Relaxed structures from a DFT study of Al substituting for Si at the coincidence interface of B20 CoSi(001) with Ti-terminated TiN(111)

They can include metastable forms and reference structures, such as a clean host or a free molecule. Learned potentials proposed many of the starting structures, and made any amorphous part.

A periodic cell (AlCo72N45Si71Ti60), relaxed in r2SCAN with the first 54 atoms held:
249
Lattice="8.7644 0 0 -4.3822 13.1466 0 -0.7296 0.1152 23.0593" pbc="T T T"
N 1.45 0.997 18.618
N 7.294 0.954 18.637
N 2.917 3.534 18.581
N 0.014 3.611 18.566
N 5.823 3.569 18.634
N -1.472 6.168 18.585
N 1.44 6.208 18.599
N 4.365 6.162 18.616
N 4.38 0.949 18.683
N -2.945 8.817 18.679
N -0.006 8.824 18.674
N 2.901 8.774 18.662
N -1.475 11.44 18.699
N -4.361 11.509 18.673
N 1.457 11.472 18.734
Ti 2.895 5.268 19.647
Ti -1.435 2.768 19.661
Ti -1.472 7.897 19.737
Ti 2.973 10.552 19.706
Ti 0.004 0.122 19.779
Ti 2.877 0.099 19.753
Ti 4.371 2.693 19.843
Ti 1.453 2.789 19.82
Ti 5.835 5.296 19.815
Ti -0.015 5.352 19.8
Ti 4.337 7.865 19.83
Ti -2.953 10.542 19.849
Ti 1.444 7.903 19.906
Ti -0.01 10.596 19.942
Ti 1.472 13.241 19.915
Co -0.924 4.048 21.729
Co 3.558 4.154 21.725
Si 2.731 1.835 21.796
Si -1.687 6.347 21.818
Si 2.69 6.474 21.803
Si 6.923 1.785 21.872
Co -0.784 8.612 21.863
Co 3.519 8.699 21.856
Co -0.718 12.825 21.891
Co 3.406 12.785 21.879
Si -1.666 10.73 22
Si 2.469 10.727 22.034
Si 1.313 4.169 22.196
Si -3.056 12.839 22.184
Si 5.69 4.057 22.405
Si -3.041 8.518 22.393
Co 0.435 1.923 22.494
Co 0.453 6.366 22.608
Co 4.849 6.366 22.59
Si 1.326 8.508 22.609
Co 4.795 1.92 22.721
Co -3.926 10.729 22.677
Si 1.307 12.811 22.71
Co 0.402 10.696 22.89
Co -1.031 5.251 0.845
Co 3.333 5.258 0.804
Co 3.31 0.835 0.855
Co 7.762 0.876 0.944
Si -0.13 3.101 0.879
Si 4.189 3.123 0.889
Si -0.158 7.495 0.948
Si 4.248 7.514 0.933
Co -1.061 9.612 0.975
Co 3.352 9.648 1.015
Si 4.254 11.867 1.023
Si -0.195 11.884 1.054
Si 1.21 0.912 1.697
Si 1.213 5.283 1.671
Si 5.587 5.291 1.667
Si 5.574 0.922 1.78
Co 2.08 3.041 1.763
Co 6.481 3.053 1.782
Co -2.3 7.435 1.807
Co 2.094 7.431 1.812
Si -3.177 9.682 1.772
Si 1.205 9.667 1.864
Co -2.307 11.821 1.875
Co 2.092 11.827 1.907
Co -0.11 3.975 3.038
Co 4.265 3.978 3.031
Si 3.38 1.738 3.12
Si 7.783 1.746 3.142
Si -0.985 6.105 3.099
Si 3.402 6.109 3.093
Co -0.123 8.34 3.114
Co 4.272 8.354 3.106
Co -0.121 12.756 3.144
Co 4.278 12.758 3.137
Si -0.994 10.5 3.196
Si 3.409 10.511 3.211
Si 2.022 3.923 3.9
Si 6.409 3.926 3.908
Co 1.158 1.781 4.001
Co 5.531 1.782 4.002
Co 1.151 6.163 3.968
Co 5.533 6.161 3.964
Si -2.35 8.305 3.96
Si 2.034 8.304 3.969
Si -2.365 12.692 3.996
Si 2.024 12.694 4.013
Co -3.224 10.55 4.053
Co 1.15 10.553 4.063
Co -1.034 5.243 5.241
Co 3.338 5.242 5.229
Co 3.338 0.863 5.294
Co 7.732 0.867 5.298
Si -0.171 3.101 5.301
Si 4.208 3.099 5.283
Si -0.163 7.485 5.332
Si 4.226 7.491 5.319
Co -1.038 9.629 5.323
Co 3.345 9.632 5.325
Si -0.168 11.867 5.393
Si 4.221 11.871 5.391
Si 1.195 5.293 6.096
Si 5.597 5.284 6.084
Si 1.192 0.908 6.175
Si 5.592 0.904 6.162
Co 2.067 3.04 6.152
Co 6.467 3.039 6.156
Co -2.304 7.437 6.183
Co 2.068 7.45 6.177
Si -3.167 9.679 6.189
Si 1.21 9.688 6.199
Co -2.307 11.817 6.262
Co 2.087 11.819 6.265
Co -0.121 3.975 7.419
Co 4.279 3.969 7.387
Si 3.395 6.128 7.431
Si 3.376 1.725 7.513
Si -0.989 6.113 7.52
Co -0.107 8.353 7.484
Co 4.287 8.357 7.475
Co -0.088 12.742 7.517
Co 4.267 12.758 7.526
Si 7.776 1.742 7.601
Si -0.978 10.496 7.616
Si 3.415 10.513 7.637
Si 1.992 3.911 8.24
Si 6.441 3.931 8.274
Co 5.542 6.147 8.283
Co 1.125 6.179 8.321
Si 2.026 8.286 8.343
Co 1.11 1.818 8.441
Co 5.563 1.784 8.355
Si -2.322 8.272 8.362
Co 1.164 10.541 8.447
Si -2.4 12.655 8.417
Si 2.073 12.698 8.442
Co -3.206 10.495 8.452
Co 3.315 5.215 9.465
Co 3.314 0.855 9.622
Si 4.214 3.105 9.644
Co -1.015 5.188 9.679
Co 3.357 9.495 9.723
Si 4.243 7.394 9.755
Co -0.991 9.54 9.761
Co 7.685 0.923 9.884
Si -0.163 11.857 9.906
Si -0.123 7.396 9.97
Al 4.216 11.778 10.082
Si -0.147 3.085 10.17
Si 5.381 5.189 10.325
Si 1.247 5.174 10.353
Si 5.418 0.988 10.489
Co 2.19 3.083 10.465
Co 6.306 3.137 10.488
Co -2.331 7.216 10.508
Co 2.125 7.286 10.505
Si -3.165 9.469 10.542
Si 1.238 9.576 10.541
Si 1.251 0.916 10.558
Co -2.233 11.748 10.639
Co 1.924 11.887 10.654
Ti 4.388 2.692 12.446
Ti 2.907 5.333 12.417
Ti 2.909 0.086 12.508
Ti -0.035 5.392 12.502
Ti 4.365 8.027 12.452
Ti -1.507 8.06 12.527
Ti -0.013 10.631 12.54
Ti 1.417 2.686 12.599
Ti 7.305 2.672 12.584
Ti 1.445 8.03 12.622
Ti 2.9 10.579 12.564
Ti -4.394 13.161 12.559
Ti 5.894 5.377 12.652
Ti -2.943 10.662 12.708
Ti 1.496 13.165 12.695
N 4.38 4.46 13.629
N -0.014 1.789 13.739
N 2.923 1.833 13.672
N 5.833 1.832 13.726
N -1.444 4.425 13.685
N 1.447 4.489 13.659
N -0.027 7.112 13.682
N 2.916 7.103 13.68
N 5.823 7.154 13.698
N -1.476 9.765 13.739
N -0.015 12.363 13.722
N 4.358 9.72 13.757
N 1.449 9.761 13.776
N 2.931 12.313 13.795
N -2.923 12.395 13.776
Ti 1.46 0.958 14.937
Ti 4.366 0.966 14.942
Ti -0.019 3.601 14.921
Ti 2.934 3.601 14.854
Ti 5.827 3.569 14.89
Ti -1.47 6.215 14.902
Ti 1.458 6.209 14.867
Ti 4.355 6.211 14.871
Ti -2.937 8.843 14.941
Ti 2.917 8.837 14.94
Ti -0.025 8.854 14.939
Ti 7.31 0.947 14.957
Ti -1.443 11.486 14.961
Ti 1.439 11.456 14.965
Ti 4.36 11.482 14.993
N 4.372 2.708 16.149
N -0.008 5.35 16.144
N 2.915 5.339 16.125
N 5.827 5.342 16.144
N 1.466 2.716 16.153
N 7.29 2.709 16.158
N -1.476 7.964 16.181
N 1.443 7.969 16.184
N 4.369 7.96 16.174
N -2.925 10.59 16.221
N -0.012 10.588 16.227
N 2.909 10.578 16.215
N -4.387 13.223 16.203
N -1.455 13.218 16.2
N 1.442 13.216 16.213
Ti 0.008 1.828 17.406
Ti 2.916 1.833 17.416
Ti 5.825 1.817 17.421
Ti 1.443 4.446 17.354
Ti 4.392 4.444 17.398
Ti -1.482 4.472 17.403
Ti -0.003 7.085 17.416
Ti 2.905 7.091 17.416
Ti 5.817 7.079 17.423
Ti -2.932 12.328 17.43
Ti -1.467 9.725 17.484
Ti 1.436 9.719 17.484
Ti 4.374 9.709 17.469
Ti 0.005 12.331 17.506
Ti 2.905 12.357 17.473

A periodic cell (AlCo72N45Si71Ti60), relaxed in r2SCAN with the first 54 atoms held:
249
Lattice="8.7644 0 0 -4.3822 13.1466 0 -0.7296 0.1152 23.0593" pbc="T T T"
N 1.45 0.997 18.618
N 7.294 0.954 18.637
N 2.917 3.534 18.581
N 0.014 3.611 18.566
N 5.823 3.569 18.634
N -1.472 6.168 18.585
N 1.44 6.208 18.599
N 4.365 6.162 18.616
N 4.38 0.949 18.683
N -2.945 8.817 18.679
N -0.006 8.824 18.674
N 2.901 8.774 18.662
N -1.475 11.44 18.699
N -4.361 11.509 18.673
N 1.457 11.472 18.734
Ti 2.895 5.268 19.647
Ti -1.435 2.768 19.661
Ti -1.472 7.897 19.737
Ti 2.973 10.552 19.706
Ti 0.004 0.122 19.779
Ti 2.877 0.099 19.753
Ti 4.371 2.693 19.843
Ti 1.453 2.789 19.82
Ti 5.835 5.296 19.815
Ti -0.015 5.352 19.8
Ti 4.337 7.865 19.83
Ti -2.953 10.542 19.849
Ti 1.444 7.903 19.906
Ti -0.01 10.596 19.942
Ti 1.472 13.241 19.915
Co -0.924 4.048 21.729
Co 3.558 4.154 21.725
Si 2.731 1.835 21.796
Si -1.687 6.347 21.818
Si 2.69 6.474 21.803
Si 6.923 1.785 21.872
Co -0.784 8.612 21.863
Co 3.519 8.699 21.856
Co -0.718 12.825 21.891
Co 3.406 12.785 21.879
Si -1.666 10.73 22
Si 2.469 10.727 22.034
Si 1.313 4.169 22.196
Si -3.056 12.839 22.184
Si 5.69 4.057 22.405
Si -3.041 8.518 22.393
Co 0.435 1.923 22.494
Co 0.453 6.366 22.608
Co 4.849 6.366 22.59
Si 1.326 8.508 22.609
Co 4.795 1.92 22.721
Co -3.926 10.729 22.677
Si 1.307 12.811 22.71
Co 0.402 10.696 22.89
Co -1.032 5.253 0.845
Co 3.332 5.259 0.803
Co 3.31 0.836 0.854
Co 7.762 0.877 0.944
Si -0.13 3.102 0.878
Si 4.189 3.124 0.888
Si -0.157 7.497 0.948
Si 4.249 7.516 0.932
Co -1.062 9.614 0.975
Co 3.352 9.65 1.014
Si 4.255 11.869 1.024
Si -0.195 11.884 1.055
Si 1.21 0.913 1.697
Si 1.213 5.285 1.671
Si 5.587 5.293 1.667
Si 5.573 0.924 1.78
Co 2.079 3.043 1.761
Co 6.481 3.054 1.78
Co -2.299 7.438 1.806
Co 2.094 7.434 1.81
Si -3.177 9.684 1.774
Si 1.205 9.67 1.864
Co -2.308 11.822 1.878
Co 2.093 11.83 1.907
Co -0.11 3.978 3.037
Co 4.263 3.98 3.029
Si 3.379 1.741 3.12
Si 7.784 1.749 3.141
Si -0.985 6.108 3.098
Si 3.401 6.112 3.091
Co -0.123 8.345 3.113
Co 4.272 8.358 3.103
Co -0.123 12.758 3.144
Co 4.28 12.761 3.137
Si -0.996 10.501 3.201
Si 3.412 10.515 3.21
Si 2.02 3.927 3.899
Si 6.408 3.928 3.906
Co 1.158 1.786 4.001
Co 5.53 1.786 4
Co 1.151 6.169 3.964
Co 5.529 6.158 3.955
Si -2.351 8.309 3.961
Si 2.035 8.309 3.966
Si -2.365 12.694 3.999
Si 2.024 12.7 4.011
Co -3.222 10.552 4.063
Co 1.149 10.56 4.061
Co -1.034 5.245 5.236
Co 3.335 5.244 5.225
Co 3.336 0.868 5.294
Co 7.735 0.874 5.296
Si -0.17 3.108 5.303
Si 4.205 3.103 5.28
Si -0.161 7.493 5.334
Si 4.228 7.497 5.316
Co -1.041 9.636 5.334
Co 3.342 9.641 5.321
Si -0.173 11.869 5.396
Si 4.223 11.876 5.394
Si 1.191 5.304 6.095
Si 5.595 5.285 6.079
Co -2.307 7.423 6.144
Si 1.193 0.918 6.172
Si 5.59 0.91 6.157
Co 2.066 3.047 6.155
Co 6.467 3.041 6.156
Co 2.07 7.452 6.168
Si -3.165 9.678 6.217
Si 1.215 9.705 6.196
Co -2.307 11.821 6.272
Co 2.084 11.833 6.257
Co -0.122 3.991 7.423
Co 4.273 3.97 7.383
Si 3.394 6.135 7.427
Si 3.381 1.736 7.515
Si -1.001 6.139 7.524
Co -0.06 8.379 7.477
Co 4.239 8.373 7.459
Co -0.093 12.753 7.517
Co 4.271 12.773 7.524
Si 7.784 1.752 7.598
Si 3.407 10.526 7.624
Si -0.987 10.504 7.652
Si 1.989 3.927 8.242
Si 6.443 3.939 8.273
Co 5.52 6.11 8.281
Co 1.127 6.197 8.318
Si 2.048 8.313 8.346
Co 1.118 1.829 8.443
Co 5.572 1.786 8.353
Al -2.31 8.297 8.374
Si -2.382 12.698 8.406
Si 2.066 12.711 8.418
Co -3.255 10.596 8.505
Co 1.169 10.566 8.458
Co 3.321 5.223 9.465
Co 3.336 0.865 9.639
Si 4.224 3.109 9.641
Co -1.006 5.198 9.683
Si 4.27 7.417 9.73
Co -0.953 9.613 9.831
Co 3.391 9.559 9.75
Co 7.742 0.861 9.861
Si -0.127 7.428 9.948
Si -0.145 11.882 9.957
Si -0.135 3.092 10.173
Si 4.24 11.758 10.176
Si 5.383 5.182 10.328
Si 1.253 5.206 10.354
Si 5.465 0.995 10.486
Co 2.2 3.105 10.469
Co 6.326 3.137 10.482
Co 2.148 7.318 10.487
Si 1.264 9.586 10.545
Si 1.271 0.948 10.562
Co -2.317 7.183 10.56
Si -3.136 9.446 10.551
Co -2.28 11.785 10.643
Co 2.007 11.891 10.634
Ti 4.39 2.69 12.439
Ti 2.906 5.328 12.418
Ti 2.911 0.088 12.518
Ti -0.039 5.385 12.502
Ti 4.367 8.024 12.452
Ti -1.506 8.06 12.539
Ti -0.005 10.63 12.539
Ti -4.393 13.142 12.535
Ti 1.416 2.681 12.604
Ti 7.309 2.659 12.583
Ti 1.449 8.031 12.619
Ti 2.907 10.579 12.566
Ti 5.894 5.374 12.657
Ti -2.942 10.66 12.704
Ti 1.487 13.162 12.7
N 4.379 4.455 13.63
N -0.014 1.785 13.74
N 2.923 1.832 13.674
N 5.833 1.826 13.726
N -1.445 4.419 13.685
N 1.447 4.486 13.659
N -0.025 7.108 13.68
N 2.916 7.1 13.677
N 5.823 7.152 13.705
N -1.475 9.768 13.742
N -0.017 12.359 13.727
N 4.362 9.719 13.756
N 1.452 9.759 13.779
N 2.931 12.314 13.792
N -2.924 12.393 13.774
Ti 1.456 0.956 14.934
Ti 4.365 0.964 14.944
Ti -0.019 3.602 14.923
Ti 2.933 3.597 14.854
Ti 5.827 3.565 14.889
Ti -1.47 6.213 14.904
Ti 1.458 6.207 14.866
Ti 4.355 6.209 14.873
Ti -2.937 8.842 14.944
Ti 2.917 8.835 14.939
Ti -0.023 8.853 14.939
Ti 7.311 0.944 14.957
Ti -1.444 11.485 14.962
Ti 1.438 11.454 14.966
Ti 4.36 11.482 14.993
N 4.372 2.707 16.149
N -0.008 5.348 16.145
N 2.915 5.338 16.125
N 5.827 5.34 16.144
N 1.466 2.715 16.153
N 7.29 2.707 16.157
N -1.475 7.964 16.182
N 1.444 7.968 16.183
N 4.369 7.959 16.174
N -2.925 10.59 16.221
N -0.012 10.587 16.226
N 2.909 10.577 16.214
N -4.387 13.222 16.203
N -1.456 13.217 16.2
N 1.442 13.214 16.213
Ti 0.008 1.826 17.405
Ti 2.916 1.832 17.417
Ti 5.825 1.817 17.421
Ti 1.443 4.446 17.354
Ti 4.392 4.443 17.398
Ti -1.482 4.471 17.402
Ti -0.003 7.083 17.415
Ti 2.905 7.09 17.416
Ti 5.817 7.078 17.424
Ti -2.932 12.328 17.431
Ti -1.467 9.725 17.484
Ti 1.436 9.719 17.484
Ti 4.374 9.708 17.469
Ti 0.006 12.331 17.507
Ti 2.905 12.357 17.473

A periodic cell (AlCo72N45Si71Ti60), relaxed in r2SCAN with the first 54 atoms held:
249
Lattice="8.7644 0 0 -4.3822 13.1466 0 -0.7296 0.1152 23.0593" pbc="T T T"
N 1.45 0.997 18.618
N 7.294 0.954 18.637
N 2.917 3.534 18.581
N 0.014 3.611 18.566
N 5.823 3.569 18.634
N -1.472 6.168 18.585
N 1.44 6.208 18.599
N 4.365 6.162 18.616
N 4.38 0.949 18.683
N -2.945 8.817 18.679
N -0.006 8.824 18.674
N 2.901 8.774 18.662
N -1.475 11.44 18.699
N -4.361 11.509 18.673
N 1.457 11.472 18.734
Ti 2.895 5.268 19.647
Ti -1.435 2.768 19.661
Ti -1.472 7.897 19.737
Ti 2.973 10.552 19.706
Ti 0.004 0.122 19.779
Ti 2.877 0.099 19.753
Ti 4.371 2.693 19.843
Ti 1.453 2.789 19.82
Ti 5.835 5.296 19.815
Ti -0.015 5.352 19.8
Ti 4.337 7.865 19.83
Ti -2.953 10.542 19.849
Ti 1.444 7.903 19.906
Ti -0.01 10.596 19.942
Ti 1.472 13.241 19.915
Co -0.924 4.048 21.729
Co 3.558 4.154 21.725
Si 2.731 1.835 21.796
Si -1.687 6.347 21.818
Si 2.69 6.474 21.803
Si 6.923 1.785 21.872
Co -0.784 8.612 21.863
Co 3.519 8.699 21.856
Co -0.718 12.825 21.891
Co 3.406 12.785 21.879
Si -1.666 10.73 22
Si 2.469 10.727 22.034
Si 1.313 4.169 22.196
Si -3.056 12.839 22.184
Si 5.69 4.057 22.405
Si -3.041 8.518 22.393
Co 0.435 1.923 22.494
Co 0.453 6.366 22.608
Co 4.849 6.366 22.59
Si 1.326 8.508 22.609
Co 4.795 1.92 22.721
Co -3.926 10.729 22.677
Si 1.307 12.811 22.71
Co 0.402 10.696 22.89
Co -1.032 5.253 0.846
Co 3.332 5.259 0.805
Co 3.31 0.838 0.855
Co 7.761 0.878 0.944
Si -0.13 3.103 0.88
Si 4.189 3.125 0.89
Si -0.159 7.495 0.949
Si 4.248 7.515 0.933
Co -1.062 9.613 0.974
Co 3.35 9.649 1.015
Si 4.253 11.869 1.023
Si -0.195 11.886 1.053
Si 1.209 0.915 1.697
Si 1.212 5.285 1.673
Si 5.587 5.294 1.669
Si 5.573 0.926 1.78
Co 2.079 3.045 1.765
Co 6.481 3.056 1.784
Co -2.301 7.437 1.808
Co 2.093 7.433 1.812
Si -3.178 9.683 1.772
Si 1.203 9.668 1.864
Co -2.308 11.824 1.873
Co 2.091 11.83 1.906
Co -0.111 3.979 3.041
Co 4.266 3.983 3.033
Si 3.38 1.744 3.12
Si 7.783 1.751 3.143
Si -0.987 6.108 3.102
Si 3.401 6.113 3.095
Co -0.126 8.343 3.114
Co 4.27 8.357 3.106
Co -0.123 12.76 3.141
Co 4.277 12.762 3.135
Si -0.997 10.502 3.195
Si 3.406 10.514 3.209
Si 2.021 3.928 3.904
Si 6.409 3.931 3.913
Co 1.157 1.788 4.002
Co 5.531 1.789 4.003
Co 1.149 6.168 3.972
Co 5.532 6.165 3.969
Si -2.354 8.31 3.961
Si 2.031 8.307 3.969
Si -2.366 12.697 3.992
Si 2.022 12.7 4.009
Co -3.227 10.555 4.052
Co 1.146 10.556 4.059
Co -1.036 5.248 5.248
Co 3.338 5.248 5.232
Co 3.339 0.869 5.289
Co 7.732 0.874 5.298
Si -0.171 3.107 5.308
Si 4.21 3.107 5.289
Si -0.167 7.491 5.336
Si 4.224 7.497 5.322
Co -1.046 9.635 5.325
Co 3.341 9.637 5.324
Si -0.174 11.871 5.386
Si 4.217 11.877 5.387
Si 1.195 5.3 6.104
Si 5.598 5.292 6.092
Si 1.193 0.91 6.164
Si 5.591 0.91 6.159
Co 2.069 3.05 6.157
Co 6.47 3.044 6.172
Co -2.309 7.451 6.186
Co 2.064 7.461 6.179
Si -3.175 9.692 6.195
Si 1.201 9.694 6.196
Co 2.079 11.823 6.25
Co -2.312 11.819 6.258
Co -0.124 3.982 7.432
Co 4.284 3.979 7.393
Si 3.389 6.136 7.429
Si 3.389 1.729 7.508
Si -0.995 6.128 7.521
Co -0.118 8.37 7.486
Co 4.277 8.374 7.479
Co -0.094 12.744 7.509
Co 4.268 12.754 7.524
Si 7.789 1.742 7.612
Si -0.994 10.51 7.623
Si 3.399 10.518 7.62
Si 1.981 3.908 8.262
Si 6.453 3.936 8.305
Co 1.121 6.197 8.32
Co 5.531 6.167 8.285
Si 2.025 8.308 8.345
Co 1.157 1.78 8.4
Co 5.568 1.781 8.357
Si -2.336 8.295 8.362
Co 1.151 10.549 8.448
Si -2.385 12.675 8.403
Si 2.05 12.688 8.41
Co -3.247 10.547 8.489
Co 3.311 5.236 9.462
Co 3.332 0.848 9.631
Si 4.218 3.116 9.629
Co -1.059 5.278 9.684
Si 4.228 7.422 9.746
Co 3.357 9.557 9.745
Co 7.716 0.796 9.837
Co -1.01 9.564 9.767
Al -0.17 3.089 10.021
Si -0.136 7.423 9.955
Si -0.166 11.861 9.951
Si 4.223 11.75 10.158
Si 5.364 5.207 10.327
Si 1.244 5.19 10.357
Si 5.452 0.98 10.482
Co 2.232 3.099 10.487
Co 6.266 3.14 10.519
Co -2.355 7.246 10.513
Co 2.118 7.307 10.496
Si 1.221 9.573 10.539
Si 1.261 0.97 10.554
Si -3.174 9.461 10.552
Co -2.297 11.773 10.632
Co 1.979 11.861 10.634
Ti 4.39 2.696 12.438
Ti 2.911 5.329 12.417
Ti 2.911 0.087 12.509
Ti -0.034 5.381 12.501
Ti 4.365 8.025 12.456
Ti -1.505 8.059 12.529
Ti -0.01 10.63 12.541
Ti -4.391 13.145 12.529
Ti 1.433 2.682 12.613
Ti 7.298 2.666 12.595
Ti 5.898 5.372 12.649
Ti 1.448 8.03 12.623
Ti 2.906 10.576 12.561
Ti -2.945 10.66 12.709
Ti 1.488 13.158 12.697
N 4.382 4.457 13.629
N -0.013 1.783 13.735
N 2.927 1.828 13.679
N 5.833 1.826 13.727
N -1.444 4.421 13.688
N 1.45 4.486 13.661
N -0.025 7.106 13.679
N 2.917 7.1 13.68
N 5.825 7.151 13.699
N -1.477 9.763 13.739
N -0.016 12.36 13.725
N 4.361 9.718 13.759
N 1.451 9.76 13.776
N 2.932 12.313 13.788
N -2.924 12.393 13.771
Ti 1.453 0.954 14.932
Ti 4.365 0.962 14.943
Ti -0.019 3.6 14.921
Ti 2.937 3.598 14.86
Ti 5.826 3.569 14.891
Ti -1.468 6.212 14.9
Ti 1.459 6.205 14.865
Ti 4.357 6.208 14.871
Ti -2.935 8.841 14.943
Ti 2.917 8.836 14.941
Ti -0.024 8.852 14.938
Ti 7.316 0.943 14.955
Ti -1.442 11.484 14.96
Ti 1.439 11.454 14.964
Ti 4.359 11.482 14.992
N -0.007 5.348 16.144
N 2.916 5.339 16.126
N 5.828 5.34 16.144
N 1.466 2.714 16.153
N 4.373 2.705 16.15
N 7.291 2.706 16.157
N -1.475 7.963 16.181
N 1.444 7.969 16.183
N 4.369 7.959 16.174
N -2.925 10.589 16.22
N -0.012 10.587 16.226
N 2.909 10.577 16.214
N -4.386 13.221 16.203
N -1.456 13.216 16.199
N 1.443 13.213 16.212
Ti 0.008 1.826 17.405
Ti 2.916 1.831 17.417
Ti 5.825 1.816 17.421
Ti 1.443 4.445 17.354
Ti 4.392 4.443 17.398
Ti -1.481 4.471 17.403
Ti -0.003 7.084 17.415
Ti 2.905 7.09 17.416
Ti 5.818 7.079 17.424
Ti -2.932 12.327 17.43
Ti -1.467 9.725 17.484
Ti 1.436 9.719 17.484
Ti 4.374 9.708 17.468
Ti 0.006 12.33 17.507
Ti 2.905 12.356 17.472
